Relaxed structures from a DFT study of one H2 molecule in amorphous TiSi2O6

They can include metastable forms, forms that only their symmetry keeps from distorting, and reference structures, such as a clean host or a free molecule. Many lattices were held, and may come from another functional. Learned potentials proposed many of the starting structures, and made any amorphous part.

A cell of the film with one added H2 (2 H, 72 O, 24 Si and 12 Ti atoms), relaxed in r2SCAN+rVV10:
110
Lattice="11.795 0.0352 -0.0403 0.0325 11.7829 0.3446 -0.0397 0.3433 11.582" pbc="T T T"
O 5.936 0.828 0.187
Si 5.568 5.558 0.358
Si 4.378 0.481 0.531
O 3.56 1.855 0.466
Si 7.385 0.382 0.784
O 10.933 1.564 0.765
Si 9.554 2.373 0.83
Si 0.117 0.226 0.939
O 4.595 4.486 1.049
O 1.699 4.173 1.069
O 3.012 7.263 1.15
O 0.444 7.869 1.079
O 8.287 1.577 1.468
Ti 3.291 3.31 1.498
O 9.652 3.848 1.451
O 6.101 6.577 1.514
O 1.386 0.533 1.911
O 11.048 10.868 1.926
O 10.838 6.068 2.224
O 7.067 11.112 2.311
O 4.468 11.634 2.406
Si 11.74 7.374 2.499
Si 9.694 5.001 2.594
O 8.277 5.739 2.694
O 2.694 9.565 2.753
Ti 2.861 7.812 2.892
Si 6.771 6.246 2.955
O 3.412 2.711 3.145
O 10.878 8.549 3.192
Si 5.783 11.261 3.321
O 1.288 7.054 3.408
Si 11.064 10.148 3.389
Ti 2.181 11.187 3.484
H 11.429 1.602 3.699
O 5.88 5.113 3.691
H 10.707 1.743 3.823
O 6.825 7.56 3.918
O 5.996 0.689 4.02
O 10.05 4.291 3.998
O 4.235 7.552 4.037
O 5.55 9.879 4.081
O 0.639 10.525 4.198
O 9.815 10.621 4.272
O 3.064 0.254 4.4
O 7.132 3.03 4.548
Si 5.545 8.339 4.556
O 8.494 0.823 4.918
Ti 3.349 2.029 4.904
Si 7.033 1.479 5.008
Si 5.976 4.114 4.956
O 1.679 2.588 5.279
O 4.641 3.329 5.371
Si 10.37 4.839 5.472
O 11.252 6.237 5.469
Si 9.341 11.274 5.651
O 9.08 5.5 6.23
O 5.56 8.309 6.172
O 11.069 3.69 6.346
O 6.429 4.975 6.268
O 8.371 10.198 6.377
O 6.487 1.43 6.514
O 10.574 11.673 6.611
O 3.71 1.29 6.776
Ti 0.863 2.907 6.827
Ti 10.352 7.092 6.813
O 4.316 10.442 7.138
O 8.451 7.683 7.247
O 11.015 8.719 7.282
Ti 7.511 5.849 7.38
Si 5.204 9.154 7.517
Si 11.03 0.343 7.74
O 0.433 1.372 7.692
Si 8.142 9.262 7.677
O 1.988 3.957 7.759
Ti 5.5 1.925 7.975
Si 3.803 11.715 8.004
O 6.641 9.512 8.185
O 10.868 6.186 8.271
O 9.764 1.012 8.519
O 3.724 5.814 8.475
O 6.292 6.571 8.527
O 4.472 3.305 8.618
O 4.368 8.304 8.61
O 4.972 0.37 8.702
Si 3.219 4.303 8.747
O 8.173 4.723 8.671
Si 10.792 9.358 8.784
O 9.178 9.654 8.861
O 11.548 10.791 8.9
O 2.5 11.364 8.89
O 7.041 2.105 9.06
Si 4.805 6.825 9.108
Ti 8.521 1.491 9.708
O 11.249 8.314 9.912
Ti 11.086 6.455 10.025
O 2.607 4.277 10.259
Ti 8.339 4.817 10.428
O 11.72 4.735 10.514
Ti 2.111 11.028 10.627
O 9.417 6.215 10.71
O 4.83 6.713 10.725
O 9.059 3.018 10.823
O 2.018 9.236 10.829
O 1.379 6.604 10.859
Si 1.415 4.934 11.118
O 6.815 5.094 11.31
O 0.704 11.911 11.421
O 8.267 12.083 11.41
O 3.597 11.529 11.528
Si 1.727 7.956 11.75

A cell of the film with one added H2 (2 H, 72 O, 24 Si and 12 Ti atoms), relaxed in r2SCAN+rVV10:
110
Lattice="11.795 0.0352 -0.0403 0.0325 11.7829 0.3446 -0.0397 0.3433 11.582" pbc="T T T"
O 5.929 0.809 0.175
Si 5.581 5.554 0.366
Si 4.371 0.482 0.534
O 3.571 1.867 0.475
Si 7.376 0.375 0.781
O 10.919 1.569 0.826
Si 9.538 2.375 0.843
Si 0.116 0.235 0.948
O 1.703 4.181 1.067
O 4.6 4.494 1.063
O 3.004 7.28 1.148
O 0.427 7.858 1.088
O 8.261 1.584 1.464
Ti 3.293 3.319 1.508
O 9.631 3.856 1.456
O 6.122 6.572 1.52
O 1.389 0.54 1.914
O 11.067 10.853 1.919
O 10.83 6.063 2.253
O 7.066 11.112 2.317
O 4.467 11.639 2.411
Si 11.733 7.371 2.515
Si 9.691 4.988 2.617
O 8.278 5.729 2.744
O 2.687 9.575 2.759
Ti 2.857 7.822 2.893
Si 6.771 6.247 2.973
O 3.405 2.72 3.155
O 10.878 8.551 3.212
Si 5.783 11.267 3.327
O 1.289 7.059 3.414
Si 11.07 10.151 3.391
Ti 2.181 11.198 3.492
O 5.863 5.125 3.705
O 6.822 7.569 3.925
O 6.003 0.696 4.023
O 10.067 4.254 4.006
O 4.234 7.559 4.031
O 5.546 9.887 4.091
O 0.64 10.533 4.207
O 9.823 10.659 4.257
O 3.072 0.259 4.407
O 7.121 3.042 4.555
Si 5.54 8.345 4.56
O 8.5 0.845 4.926
Ti 3.341 2.035 4.912
Si 7.034 1.491 5.011
Si 5.964 4.123 4.968
O 1.665 2.579 5.285
O 4.629 3.338 5.383
Si 10.373 4.823 5.478
O 11.251 6.224 5.462
Si 9.35 11.295 5.646
O 9.079 5.491 6.225
O 5.548 8.308 6.175
O 6.421 4.983 6.279
O 11.073 3.69 6.372
O 8.388 10.206 6.364
O 6.487 1.436 6.518
O 10.587 11.688 6.604
O 3.709 1.295 6.787
Ti 0.871 2.909 6.842
Ti 10.353 7.089 6.801
O 4.31 10.444 7.144
O 8.453 7.687 7.228
O 11.021 8.714 7.273
Ti 7.516 5.85 7.382
Si 5.205 9.16 7.52
Si 11.036 0.345 7.741
O 0.438 1.376 7.711
Si 8.15 9.267 7.659
O 2.008 3.962 7.758
Ti 5.504 1.922 7.984
Si 3.801 11.718 8.011
O 6.649 9.527 8.166
O 10.863 6.186 8.263
O 9.766 1.003 8.52
O 3.748 5.82 8.477
O 6.313 6.585 8.539
O 4.488 3.309 8.628
O 4.384 8.313 8.626
O 4.973 0.366 8.709
Si 3.236 4.311 8.749
O 8.175 4.715 8.669
Si 10.796 9.355 8.775
O 9.182 9.654 8.848
O 11.554 10.787 8.893
O 2.496 11.369 8.895
O 7.047 2.097 9.069
Si 4.824 6.832 9.119
Ti 8.528 1.485 9.714
O 11.248 8.311 9.904
Ti 11.088 6.451 10.017
O 2.62 4.291 10.26
Ti 8.343 4.809 10.426
O 11.731 4.735 10.504
Ti 2.087 11.046 10.628
O 9.421 6.206 10.705
O 4.844 6.712 10.735
O 9.072 3.012 10.827
O 1.988 9.255 10.843
O 1.378 6.613 10.858
H 6.193 9.875 11.005
Si 1.423 4.943 11.116
O 6.821 5.083 11.315
O 0.684 11.948 11.415
O 8.274 12.078 11.416
O 3.567 11.544 11.537
H 5.92 9.456 11.559
Si 1.712 7.965 11.755

A cell of the film with one added H2 (2 H, 72 O, 24 Si and 12 Ti atoms), relaxed in r2SCAN+rVV10:
110
Lattice="11.795 0.0352 -0.0403 0.0325 11.7829 0.3446 -0.0397 0.3433 11.582" pbc="T T T"
O 5.945 0.796 0.167
Si 5.599 5.54 0.358
Si 4.387 0.468 0.527
O 3.586 1.853 0.472
Si 7.392 0.362 0.772
O 10.936 1.554 0.817
Si 9.555 2.361 0.835
Si 0.13 0.219 0.941
O 1.722 4.169 1.061
O 4.619 4.479 1.056
O 3.025 7.267 1.141
O 0.449 7.847 1.079
O 9.65 3.842 1.447
O 8.277 1.572 1.455
Ti 3.311 3.306 1.502
O 6.141 6.558 1.51
O 1.404 0.523 1.907
O 11.079 10.84 1.915
O 10.85 6.049 2.238
O 7.083 11.099 2.309
O 4.484 11.624 2.403
Si 11.753 7.357 2.504
Si 9.712 4.976 2.606
O 8.298 5.716 2.733
O 2.704 9.56 2.753
Ti 2.875 7.807 2.886
Si 6.791 6.231 2.963
O 3.422 2.708 3.151
O 10.895 8.534 3.202
Si 5.8 11.253 3.318
O 1.306 7.043 3.405
Si 11.085 10.135 3.385
Ti 2.195 11.183 3.486
O 5.884 5.108 3.694
O 6.841 7.553 3.915
O 6.019 0.681 4.015
O 10.089 4.243 3.996
O 4.252 7.544 4.024
O 5.566 9.871 4.081
O 0.654 10.518 4.201
O 9.838 10.635 4.255
O 3.088 0.245 4.399
O 7.141 3.026 4.548
Si 5.559 8.33 4.551
O 8.518 0.827 4.916
Ti 3.359 2.019 4.905
Si 7.053 1.474 5.003
Si 5.984 4.106 4.958
O 1.684 2.563 5.282
O 4.651 3.321 5.376
Si 10.392 4.811 5.469
O 11.271 6.211 5.456
Si 9.366 11.277 5.641
O 9.098 5.479 6.214
O 5.568 8.293 6.166
O 6.44 4.969 6.269
O 11.089 3.676 6.362
O 8.401 10.193 6.363
O 6.507 1.419 6.511
O 10.604 11.673 6.598
O 3.73 1.278 6.779
Ti 0.886 2.894 6.836
Ti 10.371 7.075 6.794
O 4.328 10.426 7.135
O 8.472 7.672 7.222
O 11.039 8.7 7.267
Ti 7.535 5.835 7.373
Si 5.221 9.141 7.511
Si 11.053 0.329 7.735
O 0.454 1.361 7.706
Si 8.166 9.251 7.657
O 2.023 3.945 7.755
Ti 5.522 1.904 7.975
Si 3.82 11.7 8.004
O 6.665 9.505 8.163
O 10.881 6.172 8.255
O 9.782 0.987 8.513
O 3.766 5.801 8.468
O 6.33 6.567 8.531
O 4.503 3.289 8.621
O 4.399 8.293 8.615
O 4.993 0.347 8.701
Si 3.253 4.293 8.743
O 8.195 4.701 8.66
Si 10.813 9.34 8.769
O 9.199 9.637 8.845
O 11.571 10.772 8.887
O 2.515 11.353 8.886
O 7.064 2.082 9.061
Si 4.841 6.814 9.11
Ti 8.546 1.473 9.707
O 11.269 8.296 9.897
Ti 11.107 6.437 10.01
O 2.639 4.275 10.255
Ti 8.361 4.796 10.418
O 11.751 4.722 10.497
Ti 2.103 11.03 10.62
O 9.439 6.193 10.697
O 4.86 6.696 10.726
O 9.09 3 10.819
O 2.012 9.24 10.833
O 1.399 6.599 10.851
H 6.139 9.874 10.995
Si 1.443 4.929 11.11
O 6.839 5.069 11.306
O 0.699 11.929 11.409
O 8.29 12.065 11.408
O 3.582 11.533 11.528
H 5.971 9.47 11.6
Si 1.734 7.951 11.746

A cell of the film with one added H2 (2 H, 72 O, 24 Si and 12 Ti atoms), relaxed in r2SCAN+rVV10:
110
Lattice="11.795 0.0352 -0.0403 0.0325 11.7829 0.3446 -0.0397 0.3433 11.582" pbc="T T T"
O 5.928 0.811 0.175
Si 5.575 5.556 0.367
Si 4.371 0.478 0.532
O 3.564 1.859 0.471
H 8.822 8.28 0.49
Si 7.376 0.374 0.778
O 10.921 1.567 0.825
Si 9.538 2.372 0.845
Si 0.116 0.233 0.952
O 1.702 4.175 1.071
O 4.596 4.488 1.055
O 0.425 7.856 1.088
O 3.002 7.274 1.15
H 8.8 8.548 1.186
O 8.263 1.578 1.466
Ti 3.293 3.312 1.505
O 9.629 3.853 1.458
O 6.11 6.57 1.524
O 1.389 0.54 1.92
O 11.066 10.854 1.927
O 10.826 6.062 2.254
O 7.063 11.102 2.305
O 4.466 11.635 2.408
Si 11.731 7.369 2.515
Si 9.687 4.988 2.618
O 8.273 5.726 2.742
O 2.683 9.572 2.756
Ti 2.855 7.819 2.894
Si 6.767 6.245 2.973
O 3.411 2.716 3.153
O 10.881 8.55 3.218
Si 5.784 11.263 3.321
O 1.287 7.054 3.414
Si 11.073 10.15 3.398
Ti 2.183 11.195 3.493
O 5.862 5.123 3.709
O 6.82 7.568 3.924
O 6.011 0.693 4.012
O 10.062 4.255 4.008
O 4.23 7.56 4.035
O 5.546 9.886 4.09
O 0.642 10.533 4.213
O 9.823 10.651 4.264
O 3.077 0.256 4.406
O 7.122 3.038 4.554
Si 5.539 8.345 4.561
O 8.502 0.841 4.931
Ti 3.341 2.032 4.911
Si 7.035 1.486 5.009
Si 5.965 4.118 4.969
O 1.663 2.576 5.279
O 4.631 3.332 5.385
Si 10.37 4.818 5.482
O 11.254 6.216 5.474
Si 9.349 11.29 5.652
O 9.08 5.488 6.232
O 5.55 8.31 6.176
O 6.424 4.973 6.284
O 11.065 3.677 6.369
O 8.387 10.203 6.372
O 6.479 1.428 6.512
O 10.588 11.683 6.609
O 3.701 1.294 6.787
Ti 0.868 2.902 6.837
Ti 10.355 7.082 6.812
O 4.314 10.445 7.146
O 8.453 7.682 7.236
O 11.022 8.708 7.282
Ti 7.514 5.847 7.387
Si 5.204 9.158 7.522
Si 11.037 0.342 7.745
O 0.441 1.37 7.711
Si 8.149 9.262 7.667
O 1.999 3.961 7.754
Ti 5.499 1.926 7.978
Si 3.8 11.718 8.013
O 6.648 9.518 8.175
O 10.862 6.181 8.275
O 9.768 1.005 8.521
O 3.733 5.819 8.482
O 6.301 6.578 8.535
O 4.48 3.31 8.625
O 4.378 8.31 8.623
O 4.969 0.374 8.709
Si 3.225 4.308 8.748
O 8.176 4.722 8.68
Si 10.795 9.352 8.782
O 9.181 9.649 8.856
O 11.552 10.785 8.9
O 2.497 11.363 8.897
O 7.047 2.103 9.058
Si 4.814 6.83 9.118
Ti 8.525 1.49 9.709
O 11.246 8.31 9.915
Ti 11.085 6.451 10.029
O 2.606 4.281 10.258
Ti 8.344 4.812 10.437
O 11.72 4.733 10.52
Ti 2.09 11.038 10.631
O 9.417 6.215 10.716
O 4.84 6.715 10.734
O 9.068 3.011 10.83
O 1.989 9.248 10.842
O 1.375 6.607 10.861
Si 1.416 4.936 11.121
O 6.819 5.089 11.318
O 0.691 11.942 11.422
O 8.27 12.081 11.409
O 3.578 11.53 11.535
Si 1.71 7.96 11.756

A cell of the film with one added H2 (2 H, 72 O, 24 Si and 12 Ti atoms), relaxed in r2SCAN+rVV10:
110
Lattice="11.795 0.0352 -0.0403 0.0325 11.7829 0.3446 -0.0397 0.3433 11.582" pbc="T T T"
O 5.954 0.8 0.212
Si 5.6 5.535 0.387
O 3.586 1.837 0.494
Si 4.396 0.458 0.559
Si 7.403 0.36 0.811
O 10.954 1.54 0.806
Si 9.575 2.348 0.86
Si 0.14 0.2 0.962
O 1.723 4.153 1.104
O 4.623 4.468 1.08
O 0.469 7.854 1.111
O 3.037 7.247 1.177
O 8.302 1.559 1.492
Ti 3.318 3.292 1.527
O 9.675 3.826 1.478
O 6.138 6.553 1.54
O 1.418 0.499 1.923
O 11.073 10.839 1.947
O 10.863 6.045 2.248
O 7.088 11.094 2.343
O 4.487 11.612 2.435
Si 11.764 7.351 2.528
Si 9.722 4.976 2.623
O 8.307 5.714 2.737
O 2.716 9.54 2.793
Ti 2.885 7.788 2.922
Si 6.8 6.225 2.986
O 3.438 2.69 3.172
O 10.899 8.523 3.224
O 1.312 7.029 3.436
Si 11.085 10.123 3.412
Si 5.802 11.242 3.351
Ti 2.201 11.167 3.513
O 5.904 5.095 3.72
H 11.245 2.013 3.754
H 11.167 1.285 3.885
O 6.851 7.543 3.945
O 6.01 0.672 4.05
O 10.093 4.258 4.021
O 4.261 7.529 4.064
O 5.572 9.86 4.112
O 0.656 10.505 4.224
O 9.837 10.61 4.29
O 3.079 0.237 4.43
O 7.155 3.009 4.575
Si 5.57 8.318 4.584
O 8.506 0.794 4.95
Ti 3.374 2.011 4.932
Si 7.051 1.459 5.036
Si 6.001 4.094 4.984
O 1.713 2.59 5.312
O 4.665 3.311 5.398
Si 10.398 4.811 5.498
O 11.28 6.208 5.495
Si 9.357 11.248 5.675
O 9.105 5.474 6.248
O 5.585 8.286 6.199
O 6.454 4.952 6.298
O 11.093 3.665 6.378
O 8.396 10.162 6.397
O 6.507 1.414 6.544
O 10.591 11.647 6.635
O 3.736 1.269 6.805
Ti 10.379 7.064 6.837
Ti 0.89 2.887 6.859
O 4.342 10.419 7.166
O 8.477 7.654 7.275
O 11.041 8.691 7.304
Ti 7.539 5.822 7.408
Si 5.23 9.131 7.545
O 0.459 1.343 7.709
Si 8.168 9.233 7.702
Si 11.054 0.317 7.762
O 2.007 3.935 7.804
Ti 5.524 1.902 8.008
Si 3.829 11.693 8.031
O 6.668 9.488 8.211
O 10.895 6.158 8.294
O 9.793 0.985 8.548
O 3.753 5.79 8.506
O 6.322 6.546 8.556
O 4.397 8.28 8.638
O 4.997 0.345 8.731
O 4.495 3.28 8.653
O 8.204 4.694 8.695
Si 3.244 4.281 8.783
Si 10.819 9.332 8.806
O 9.205 9.63 8.883
O 11.576 10.764 8.919
O 2.524 11.342 8.915
O 7.068 2.08 9.091
Si 4.835 6.802 9.138
Ti 8.548 1.465 9.737
O 11.276 8.288 9.934
Ti 11.115 6.428 10.048
O 2.639 4.261 10.299
O 11.749 4.71 10.541
Ti 8.368 4.79 10.453
O 9.445 6.189 10.733
Ti 2.127 11.009 10.65
O 4.862 6.692 10.754
O 9.089 2.992 10.851
O 1.401 6.584 10.892
O 2.039 9.217 10.856
Si 1.441 4.914 11.153
O 6.844 5.068 11.336
O 0.716 11.893 11.437
O 8.29 12.059 11.44
O 3.61 11.51 11.557
Si 1.75 7.938 11.779

A cell of the film with one added H2 (2 H, 72 O, 24 Si and 12 Ti atoms), relaxed in r2SCAN+rVV10:
110
Lattice="11.795 0.0352 -0.0403 0.0325 11.7829 0.3446 -0.0397 0.3433 11.582" pbc="T T T"
O 5.897 0.89 0.164
Si 5.557 5.625 0.35
Si 4.341 0.554 0.521
O 3.533 1.934 0.463
Si 7.346 0.45 0.762
O 10.893 1.631 0.809
Si 9.514 2.441 0.826
Si 0.09 0.298 0.936
O 4.575 4.561 1.042
O 1.677 4.254 1.055
O 2.981 7.351 1.133
O 0.405 7.931 1.074
O 8.235 1.652 1.448
O 9.61 3.921 1.44
Ti 3.266 3.391 1.494
O 6.098 6.639 1.506
O 1.362 0.605 1.904
O 11.043 10.916 1.909
O 10.803 6.132 2.23
O 7.034 11.175 2.288
O 4.438 11.707 2.396
Si 11.711 7.435 2.498
Si 9.668 5.055 2.6
O 8.254 5.792 2.728
O 2.658 9.639 2.755
Ti 2.832 7.885 2.88
Si 6.747 6.311 2.958
O 3.379 2.793 3.142
O 10.862 8.614 3.204
Si 5.757 11.33 3.306
O 1.267 7.108 3.392
Si 11.047 10.215 3.381
Ti 2.154 11.265 3.483
O 5.84 5.187 3.688
O 6.801 7.631 3.915
O 5.983 0.755 4.003
O 10.048 4.324 3.99
O 4.216 7.614 4.006
O 5.521 9.948 4.067
O 0.612 10.604 4.201
O 9.795 10.718 4.245
O 3.045 0.33 4.395
O 7.096 3.104 4.537
Si 5.515 8.408 4.542
O 8.477 0.91 4.912
Ti 3.312 2.106 4.898
Si 7.01 1.552 4.994
Si 5.941 4.185 4.951
O 1.636 2.653 5.271
O 4.606 3.403 5.37
Si 10.348 4.891 5.464
O 11.232 6.288 5.454
Si 9.325 11.358 5.632
O 9.054 5.564 6.206
H 2.263 7.96 6.249
O 5.514 8.377 6.157
O 6.401 5.043 6.263
H 2.043 8.669 6.32
O 11.038 3.753 6.36
O 8.362 10.273 6.353
O 6.457 1.499 6.5
O 10.564 11.753 6.588
O 3.678 1.368 6.772
Ti 0.839 2.978 6.828
Ti 10.329 7.157 6.787
O 4.289 10.519 7.13
O 8.427 7.753 7.217
O 10.991 8.785 7.259
Ti 7.49 5.919 7.366
Si 5.176 9.229 7.503
Si 8.123 9.333 7.648
Si 11.009 0.413 7.725
O 0.411 1.443 7.697
O 1.972 4.036 7.745
Ti 5.475 2 7.962
Si 3.776 11.791 7.998
O 6.621 9.589 8.151
O 10.839 6.256 8.25
O 9.736 1.073 8.501
O 3.709 5.896 8.463
O 6.278 6.647 8.516
O 4.455 3.385 8.607
O 4.357 8.385 8.613
O 4.944 0.447 8.695
Si 3.203 4.384 8.733
O 8.156 4.792 8.656
Si 10.768 9.424 8.761
O 9.155 9.721 8.837
O 11.526 10.857 8.879
O 2.472 11.436 8.879
O 7.02 2.18 9.044
Si 4.792 6.903 9.102
Ti 8.498 1.561 9.691
O 11.224 8.382 9.891
Ti 11.064 6.523 10.004
O 2.59 4.359 10.246
Ti 8.322 4.882 10.414
O 11.703 4.806 10.493
Ti 2.066 11.112 10.614
O 9.397 6.282 10.694
O 4.82 6.784 10.718
O 9.047 3.081 10.811
O 1.351 6.683 10.845
O 1.965 9.323 10.826
O 8.204 0.37 11.047
Si 1.395 5.013 11.103
O 6.798 5.156 11.298
O 0.663 12.011 11.404
O 3.55 11.608 11.521
Si 1.688 8.035 11.741

A cell of the film (72 O, 24 Si and 12 Ti atoms), relaxed in r2SCAN+rVV10:
108
Lattice="11.7657 0.1765 -0.2044 0.1759 11.9293 0.0032 -0.2019 0.0015 11.8138" pbc="T T T"
O 9.027 7.481 0.326
O 11.73 0.541 0.434
Si 7.572 8.287 0.42
O 7.054 2.161 0.509
O 10.175 10.547 0.544
O 3.53 2.396 0.749
O 9.745 2.578 0.885
Si 4.779 7.42 1.058
O 6.407 7.414 1.104
O 7.578 9.73 1.145
O 4.25 8.947 1.155
Ti 11.56 2.154 1.27
Ti 2.908 10.127 1.371
Si 8.349 2.091 1.486
Ti 8.932 10.695 1.804
O 8.37 0.469 1.887
O 2.638 4.558 2.042
O 1.454 9.258 2.04
Si 2.856 2.94 2.111
O 1.423 2.277 2.341
O 4.225 6.618 2.326
O 3.531 11.437 2.451
O 8.031 2.916 2.847
Si 2.946 5.846 2.947
O 11.075 8.266 2.916
O 1.661 6.828 3.043
O 10.925 1.594 3.05
O 3.979 2.63 3.245
Si 0.935 8.259 3.197
O 8.998 9.787 3.575
O 6.235 10.899 3.625
O 8.836 7.172 3.882
Si 9.888 8.393 4.005
Ti 4.442 11.223 3.975
Si 7.805 2.357 4.344
O 6.287 1.837 4.424
O 3.344 5.4 4.441
Si 10.499 1.162 4.518
Si 4.713 2.178 4.604
O 8.848 1.15 4.661
O 1.2 8.943 4.659
O 3.89 9.677 4.655
Ti 7.389 10.125 4.692
O 5.959 5.642 4.85
O 11.103 11.512 4.804
Ti 7.383 6.789 4.977
O 4.068 0.751 5.055
O 6.794 8.492 5.142
O 8.081 3.551 5.414
Si 4.562 5.024 5.431
O 10.466 8.753 5.485
O 4.627 3.416 5.641
O 11.056 2.038 5.783
Ti 0.118 9.969 5.818
Ti 2.953 9.315 6.192
O 7.407 11.036 6.228
O 8.281 6.246 6.415
O 1.685 10.583 6.469
O 2.463 7.651 6.753
Ti 8.534 4.495 6.862
O 4.195 5.665 6.864
O 10.318 4.26 7.237
O 1.56 5.248 7.394
O 4.182 9.748 7.423
Si 2.827 6.259 7.503
O 8.575 9.082 7.48
Ti 10.933 2.235 7.604
O 10.941 6.866 7.568
O 11.483 9.884 7.682
Si 7.755 10.462 7.717
Ti 10.229 8.46 7.889
O 11.408 0.547 8.076
O 7.282 4.391 8.146
Ti -0.04 5.114 8.232
O 9.257 2.117 8.336
O 8.648 11.555 8.481
O 6.457 10.175 8.577
O 0.329 3.02 8.94
Si 4.92 9.857 8.853
Si 0.279 10.899 8.909
O 3.143 6.5 9.07
O 1.874 10.886 9.082
Si 8.559 1.011 9.309
Si 7.068 5.205 9.529
O 5.74 6.104 9.487
O 9.934 8.252 9.677
O 4.69 8.509 9.691
O 7.123 1.59 9.754
O 8.398 6.127 9.756
O 4.373 11.081 9.751
Si 4.432 6.94 9.925
O 0.207 5.197 10.034
O 11.397 10.79 10.155
Si 2.884 11.5 10.187
O 2.638 1.168 10.294
Si 0.748 3.687 10.431
O 4.86 2.602 10.51
O 2.386 3.711 10.468
Si 8.732 7.538 10.475
O 9.409 0.663 10.642
O 7.329 8.43 10.59
O 6.986 4.118 10.705
Si 6.44 2.6 10.827
Si 3.317 2.482 10.963
Si 10.684 11.623 11.34
O 4.108 6.717 11.495
O 2.439 10.844 11.589
O 0.134 3.019 11.736

A cell of the film with one added H2 (2 H, 72 O, 24 Si and 12 Ti atoms), relaxed in r2SCAN+rVV10:
110
Lattice="11.7657 0.1765 -0.2044 0.1759 11.9293 0.0032 -0.2019 0.0015 11.8138" pbc="T T T"
O 9.01 7.489 0.315
O 11.729 0.539 0.44
Si 7.563 8.309 0.395
O 7.06 2.161 0.509
O 10.177 10.542 0.546
O 3.535 2.404 0.752
O 9.752 2.586 0.889
Si 4.764 7.426 1.052
O 6.391 7.435 1.063
O 7.568 9.749 1.129
O 4.221 8.945 1.179
Ti 11.564 2.153 1.274
Ti 2.893 10.142 1.379
Si 8.355 2.096 1.487
Ti 8.929 10.698 1.799
O 8.38 0.475 1.891
O 2.631 4.561 2.049
O 1.427 9.288 2.041
Si 2.858 2.944 2.114
O 1.428 2.273 2.344
O 4.248 6.601 2.322
O 3.527 11.449 2.458
O 8.03 2.925 2.844
Si 2.954 5.853 2.944
O 11.074 8.251 2.914
O 1.685 6.855 3.023
O 10.929 1.604 3.056
O 3.98 2.636 3.249
Si 0.931 8.268 3.191
O 8.997 9.781 3.562
O 6.235 10.909 3.626
O 8.826 7.17 3.873
Si 9.884 8.386 3.998
Ti 4.442 11.229 3.978
H 11.069 5.308 4.199
Si 7.806 2.373 4.344
O 6.29 1.855 4.432
O 3.34 5.412 4.443
Si 10.499 1.172 4.523
Si 4.713 2.185 4.61
O 8.849 1.167 4.664
H 11.622 5.344 4.699
O 1.189 8.949 4.656
O 3.883 9.684 4.654
Ti 7.394 10.125 4.683
O 11.094 11.519 4.807
O 5.956 5.645 4.857
Ti 7.38 6.793 4.976
O 4.074 0.756 5.061
O 6.791 8.497 5.139
O 8.087 3.573 5.406
Si 4.557 5.03 5.435
O 10.454 8.755 5.48
O 4.617 3.424 5.646
O 11.056 2.045 5.79
Ti 0.106 9.973 5.817
Ti 2.936 9.311 6.184
O 7.442 11.033 6.218
O 8.286 6.261 6.413
O 1.674 10.584 6.467
O 2.439 7.645 6.737
Ti 8.531 4.511 6.862
O 4.19 5.675 6.866
O 10.306 4.258 7.262
O 1.556 5.24 7.391
O 4.156 9.732 7.426
Si 2.815 6.263 7.497
O 8.57 9.067 7.494
Ti 10.927 2.235 7.611
O 10.949 6.863 7.564
O 11.478 9.884 7.682
Si 7.76 10.455 7.713
Ti 10.231 8.454 7.888
O 11.402 0.545 8.078
O 7.266 4.403 8.134
Ti -0.042 5.111 8.238
O 9.251 2.106 8.342
O 6.44 10.185 8.543
O 8.65 11.539 8.493
Si 4.913 9.852 8.845
O 0.329 3.017 8.946
Si 0.277 10.899 8.91
O 3.128 6.516 9.063
O 1.871 10.891 9.083
Si 8.556 0.999 9.314
Si 7.06 5.204 9.527
O 5.719 6.085 9.512
O 8.383 6.139 9.743
O 9.95 8.242 9.676
O 4.705 8.505 9.688
O 7.118 1.574 9.757
O 4.37 11.074 9.75
Si 4.416 6.941 9.926
O 0.209 5.195 10.038
O 11.398 10.788 10.157
Si 2.885 11.502 10.187
O 2.649 1.17 10.296
Si 0.751 3.685 10.435
O 4.866 2.612 10.514
O 2.389 3.712 10.467
Si 8.73 7.546 10.464
O 9.406 0.658 10.649
O 7.341 8.462 10.566
O 7.008 4.107 10.695
Si 6.446 2.595 10.827
Si 3.323 2.486 10.966
Si 10.686 11.62 11.344
O 4.069 6.733 11.494
O 2.439 10.85 11.591
O 0.141 3.017 11.741
